Relaxed structures: Pnma ScAlO3(001) on Fm-3m Cs2SnCl6(110)

2 cells of ScAlO3(001) on 1 of Cs2SnCl6(110), with [010] along [1-10]; the film is strained by +1.3% and −1.5% in the plane and +0.2% along its normal. The learned potential PET-MAD placed the film on the substrate, for up to three pairs of terminations. DFT then relaxed up to 6 Å on each side of the interface, with the rest of the substrate held and the rest of the film rigid, and the same atoms of each slab alone.

The interface (32 Al, 30 Cl, 10 Cs, 96 O, 32 Sc and 5 Sn atoms), relaxed in r2SCAN+rVV10:
205
Lattice="7.2744 0 0 0 10.2876 0 0 0 51.84" pbc="T T F"
Cl 5.512 0.003 6.663
Cl 1.758 10.284 6.664
Sn 7.272 10.285 8.325
Cl 0.001 2.454 8.39
Cs 3.639 2.467 8.427
Cs 3.639 7.818 8.417
Cl 7.268 7.829 8.384
Cl 1.714 10.283 10.115
Cl 5.558 10.285 10.114
Cl 1.918 5.147 10.272
Cl 5.355 5.141 10.27
Cs 0.002 2.559 12.015
Cl 3.631 2.695 12.025
Sn 3.638 5.145 12.03
Cl 3.639 7.597 12.026
Cs 0.002 7.729 12.014
Cl 1.904 5.144 13.761
Cl 5.371 5.144 13.761
Cl 1.734 0 13.931
Cl 5.541 0 13.931
Sn 0 0 15.665
Cl 0 2.452 15.665
Cs 3.637 2.572 15.665
Cs 3.637 7.716 15.665
Cl 0 7.836 15.665
Cl 1.734 0 17.398
Cl 5.541 0 17.398
Cl 1.904 5.144 17.568
Cl 5.371 5.144 17.568
Cs 0.012 2.587 19.268
Cl 3.63 2.692 19.311
Sn 3.638 5.132 19.311
Cl 3.649 7.574 19.33
Cs 0 7.699 19.265
Cl 5.531 0.063 21.08
Cl 1.905 5.138 21.058
Cl 5.372 5.106 21.058
Cl 1.805 10.244 21.125
Sn 0.012 0.001 22.762
Cl 0.116 2.421 22.842
Cl 7.17 7.861 22.791
Cs 3.665 7.585 23.082
Cs 3.61 2.609 23.152
Cl 5.482 0.142 24.454
Cl 1.773 9.996 24.52
O 3.677 1.947 26.235
O 3.757 7.056 26.181
O 0.508 1.952 26.272
O 0.541 7 26.278
O 5.743 3.429 26.57
O 5.793 8.492 26.653
Sc 5.784 1.338 26.835
Sc 2.08 0.909 26.911
Sc 2.166 6.104 26.991
Sc 5.792 6.494 27.055
Al 0.261 3.512 27.162
Al 3.968 3.493 27.166
O 2.118 4.001 27.199
Al 0.295 8.597 27.16
Al 4.013 8.613 27.168
O 2.156 8.985 27.424
O 7.171 10.284 27.948
O 4.374 5.143 28.004
O 7.122 5.124 28.041
O 4.417 10.283 27.956
O 4.29 2.646 28.722
O 7.23 2.648 28.728
O 4.357 7.733 28.708
O 7.21 7.749 28.729
O 2.132 1.269 28.922
O 2.132 6.402 28.981
Sc 5.761 3.937 29.432
Sc 5.781 9.091 29.42
Al 0.303 1.014 29.512
Al 3.964 1.008 29.504
Al 0.306 6.146 29.567
Al 3.96 6.148 29.562
Sc 2.133 3.213 29.718
Sc 2.13 8.391 29.663
O 5.773 0.791 30.117
O 5.768 5.917 30.151
O 0.791 4.61 30.516
O 3.486 4.605 30.509
O 0.774 9.755 30.486
O 3.495 9.751 30.481
O 0.786 2.022 31.073
O 3.484 2.021 31.07
O 0.775 7.167 31.089
O 3.491 7.172 31.079
O 5.776 3.365 31.426
O 5.776 8.509 31.426
Sc 2.135 0.677 31.906
Sc 2.135 5.821 31.906
Al 0.316 3.588 32.016
Al 3.953 3.589 32.016
Al 0.316 8.732 32.016
Al 3.953 8.732 32.016
Sc 5.772 1.356 32.125
Sc 5.772 6.5 32.125
O 2.13 3.814 32.605
O 2.13 8.958 32.605
O 4.397 0.004 32.968
O 7.134 0.017 32.964
O 4.397 5.148 32.968
O 7.134 5.161 32.964
O 4.398 2.575 33.529
O 7.135 2.59 33.535
O 4.398 7.719 33.529
O 7.135 7.734 33.535
O 2.129 1.241 33.894
O 2.129 6.385 33.894
Sc 5.771 3.929 34.374
Sc 5.771 9.073 34.374
Al 0.316 1.016 34.484
Al 3.952 1.018 34.483
Al 0.316 6.16 34.484
Al 3.952 6.161 34.483
Sc 2.134 3.249 34.591
Sc 2.134 8.393 34.591
O 5.776 0.794 35.072
O 5.776 5.938 35.072
O 0.771 4.588 35.432
O 3.509 4.602 35.436
O 0.771 9.732 35.432
O 3.509 9.746 35.436
O 0.77 2.016 36.002
O 3.506 2.031 35.995
O 0.77 7.16 36.002
O 3.506 7.175 35.995
O 5.776 3.365 36.36
O 5.776 8.509 36.36
Sc 2.135 0.677 36.84
Sc 2.135 5.821 36.84
Al 0.316 3.588 36.95
Al 3.953 3.589 36.95
Al 0.316 8.732 36.95
Al 3.953 8.732 36.95
Sc 5.772 1.356 37.059
Sc 5.772 6.5 37.059
O 2.13 3.814 37.539
O 2.13 8.958 37.539
O 4.397 0.004 37.902
O 7.134 0.017 37.898
O 4.397 5.148 37.902
O 7.134 5.161 37.898
O 4.398 2.575 38.463
O 7.135 2.59 38.469
O 4.398 7.719 38.463
O 7.135 7.734 38.469
O 2.129 1.241 38.828
O 2.129 6.385 38.828
Sc 5.771 3.929 39.308
Sc 5.771 9.073 39.308
Al 0.316 1.016 39.418
Al 3.952 1.018 39.417
Al 0.316 6.16 39.418
Al 3.952 6.161 39.417
Sc 2.134 3.249 39.525
Sc 2.134 8.393 39.525
O 5.776 0.794 40.006
O 5.776 5.938 40.006
O 0.788 4.598 40.363
O 3.482 4.601 40.364
O 0.788 9.742 40.363
O 3.482 9.744 40.364
O 0.79 2.038 40.923
O 3.48 2.039 40.92
O 0.79 7.182 40.923
O 3.48 7.182 40.92
O 5.772 3.356 41.288
O 5.772 8.5 41.288
Sc 2.135 0.657 41.725
Sc 2.135 5.8 41.725
Al 0.306 3.573 41.896
Al 3.963 3.573 41.897
Al 0.306 8.717 41.896
Al 3.963 8.717 41.897
Sc 5.773 1.369 42.023
Sc 5.773 6.513 42.023
O 2.135 3.839 42.493
O 2.135 8.983 42.493
O 4.332 0.04 42.733
O 7.214 0.041 42.733
O 4.332 5.184 42.733
O 7.214 5.185 42.733
O 4.404 2.54 43.412
O 7.141 2.541 43.415
O 4.404 7.684 43.412
O 7.141 7.685 43.415
Al 0.269 0.903 44.305
Al 4.001 0.902 44.304
O 2.135 1.367 44.251
Al 0.269 6.046 44.305
Al 4.001 6.046 44.304
O 2.135 6.511 44.251
Sc 5.772 3.918 44.435
Sc 5.772 9.062 44.435
Sc 2.133 3.504 44.493
Sc 2.133 8.647 44.493
O 5.772 0.856 44.859
O 5.772 6 44.859
O 0.502 4.43 45.176
O 3.767 4.428 45.175
O 0.502 9.574 45.176
O 3.767 9.572 45.175

The strained slab of Pnma ScAlO3(001) alone (32 Al, 96 O and 32 Sc atoms), relaxed in r2SCAN+rVV10:
160
Lattice="7.2744 0 0 0 10.2876 0 0 0 32" pbc="T T F"
O 0.513 1.867 6.552
O 3.769 1.867 6.552
O 0.513 7.011 6.552
O 3.769 7.011 6.552
O 5.779 3.419 6.869
O 5.779 8.563 6.869
Sc 2.141 0.924 7.221
Sc 2.141 6.068 7.221
Sc 5.778 1.353 7.269
Sc 5.778 6.497 7.269
Al 0.279 3.471 7.424
Al 4.004 3.471 7.424
Al 0.279 8.615 7.423
Al 4.004 8.615 7.424
O 2.141 3.935 7.498
O 2.141 9.079 7.498
O 4.408 5.114 8.298
O 7.149 5.114 8.298
O 4.408 10.258 8.298
O 7.149 10.258 8.298
O 4.341 2.612 8.991
O 7.217 2.613 8.992
O 4.341 7.756 8.991
O 7.217 7.757 8.992
O 2.141 1.268 9.221
O 2.141 6.412 9.221
Sc 5.779 3.944 9.699
Sc 5.779 9.088 9.699
Al 0.312 1.002 9.817
Al 3.971 1.002 9.817
Al 0.312 6.146 9.817
Al 3.971 6.146 9.817
Sc 2.141 3.223 9.99
Sc 2.141 8.367 9.99
O 5.778 0.783 10.427
O 5.778 5.926 10.427
O 0.794 4.609 10.787
O 3.489 4.608 10.787
O 0.794 9.753 10.787
O 3.489 9.752 10.787
O 0.793 2.026 11.355
O 3.488 2.027 11.352
O 0.793 7.17 11.355
O 3.488 7.171 11.353
O 5.782 3.364 11.711
O 5.782 8.508 11.711
Sc 2.141 0.676 12.191
Sc 2.141 5.82 12.191
Al 0.323 3.587 12.3
Al 3.959 3.588 12.3
Al 0.323 8.731 12.3
Al 3.959 8.732 12.3
Sc 5.779 1.356 12.41
Sc 5.779 6.499 12.41
O 2.137 3.814 12.89
O 2.137 8.957 12.89
O 7.14 0.016 13.249
O 7.14 5.16 13.249
O 4.403 0.004 13.253
O 4.403 5.148 13.253
O 4.404 2.575 13.814
O 7.141 2.589 13.82
O 4.404 7.718 13.814
O 7.141 7.733 13.82
O 2.136 1.24 14.178
O 2.136 6.384 14.178
Sc 5.778 3.929 14.658
Sc 5.778 9.072 14.658
Al 0.322 1.016 14.768
Al 3.958 1.017 14.767
Al 0.322 6.16 14.768
Al 3.958 6.161 14.767
Sc 2.141 3.248 14.875
Sc 2.141 8.392 14.875
O 5.782 0.793 15.357
O 5.782 5.937 15.357
O 0.778 4.587 15.717
O 3.516 4.601 15.72
O 0.778 9.731 15.717
O 3.516 9.745 15.72
O 0.777 2.015 16.286
O 3.512 2.03 16.279
O 0.777 7.159 16.286
O 3.512 7.174 16.279
O 5.782 3.364 16.645
O 5.782 8.508 16.645
Sc 2.141 0.676 17.125
Sc 2.141 5.82 17.125
Al 0.323 3.587 17.234
Al 3.959 3.588 17.234
Al 0.323 8.731 17.234
Al 3.959 8.732 17.234
Sc 5.779 1.356 17.344
Sc 5.779 6.499 17.344
O 2.137 3.814 17.824
O 2.137 8.957 17.824
O 4.403 0.004 18.186
O 7.14 0.016 18.183
O 4.403 5.148 18.186
O 7.14 5.16 18.183
O 4.404 2.575 18.748
O 4.404 7.718 18.748
O 7.141 2.589 18.754
O 7.141 7.733 18.754
O 2.136 1.24 19.112
O 2.136 6.384 19.112
Sc 5.778 3.929 19.592
Sc 5.778 9.072 19.592
Al 0.322 1.016 19.702
Al 3.958 1.017 19.701
Al 0.322 6.16 19.702
Al 3.958 6.161 19.701
Sc 2.141 3.248 19.809
Sc 2.141 8.392 19.809
O 5.782 0.793 20.291
O 5.782 5.937 20.291
O 0.794 4.598 20.647
O 3.488 4.6 20.649
O 0.794 9.742 20.647
O 3.488 9.744 20.649
O 0.796 2.038 21.207
O 3.486 2.038 21.205
O 0.796 7.181 21.207
O 3.486 7.182 21.205
O 5.778 3.355 21.572
O 5.778 8.499 21.572
Sc 2.141 0.656 22.01
Sc 2.141 5.8 22.01
Al 0.313 3.572 22.181
Al 3.97 3.573 22.181
Al 0.313 8.716 22.181
Al 3.97 8.716 22.181
Sc 5.779 1.368 22.308
Sc 5.779 6.512 22.308
O 2.141 3.838 22.778
O 2.141 8.982 22.778
O 4.339 0.039 23.018
O 7.22 0.04 23.017
O 4.339 5.183 23.018
O 7.22 5.184 23.017
O 4.41 2.539 23.697
O 7.148 2.541 23.699
O 4.41 7.683 23.697
O 7.148 7.684 23.699
O 2.141 1.366 24.535
O 2.141 6.51 24.535
Al 0.276 0.902 24.59
Al 4.008 0.902 24.589
Al 0.276 6.046 24.59
Al 4.008 6.045 24.589
Sc 5.778 3.917 24.72
Sc 5.778 9.061 24.72
Sc 2.14 3.503 24.777
Sc 2.14 8.647 24.777
O 5.778 0.855 25.143
O 5.778 5.999 25.143
O 0.508 4.43 25.46
O 3.774 4.428 25.459
O 0.508 9.573 25.46
O 3.774 9.572 25.459
